Relaxed surfaces of InCdPS (Pmn21)

Miller indices refer to the conventional cell with roughly a = 4.2 Å, b = 8.3 Å, c = 5.9 Å. A slab's termination, or an adsorbate's site, needn't be the most stable one. Unless it was free, the lattice is the bulk crystal's, which may come from another functional.

A (010) slab (4 Cd, 4 In, 4 P and 4 S atoms), relaxed in r2SCAN:
16
Lattice="4.1604 0 0 0 5.9047 0 0 0 28.9581" pbc="T T F"
S 0 1.371 7.092
Cd 2.08 2.654 7.644
In 0 0.087 9.263
P 2.08 4.548 9.271
P 0 1.579 11.342
In 2.08 3.035 11.325
Cd 0 0.037 13.347
S 2.08 4.412 13.456
S 0 1.46 15.502
Cd 2.08 2.99 15.611
In 0 0.083 17.633
P 2.08 4.531 17.616
P 0 1.595 19.687
In 2.08 3.039 19.695
Cd 0 5.606 21.314
S 2.08 4.323 21.866

A (100) slab (6 Cd, 6 In, 6 P and 6 S atoms), relaxed in r2SCAN:
24
Lattice="5.9047 0 0 0 8.3323 0 0 0 24.781" pbc="T T F"
P 4.613 7.309 6.906
S 4.302 3.112 7.122
Cd 3.252 5.353 7.648
In 3.283 0.928 7.653
In 5.828 7.338 9.147
Cd 5.812 3.085 9.17
P 1.426 1.058 9.314
S 1.331 5.217 9.303
S 4.278 3.122 11.308
P 4.418 7.276 11.293
In 2.89 0.976 11.406
Cd 2.852 5.278 11.423
Cd 5.805 3.054 13.358
In 5.842 7.356 13.375
P 1.466 1.056 13.488
S 1.326 5.211 13.473
S 4.283 3.116 15.478
P 4.378 7.274 15.467
In 2.876 0.995 15.634
Cd 2.86 5.247 15.611
Cd 0.299 2.979 17.133
In 0.33 7.405 17.128
S 1.349 5.22 17.659
P 1.66 1.023 17.875
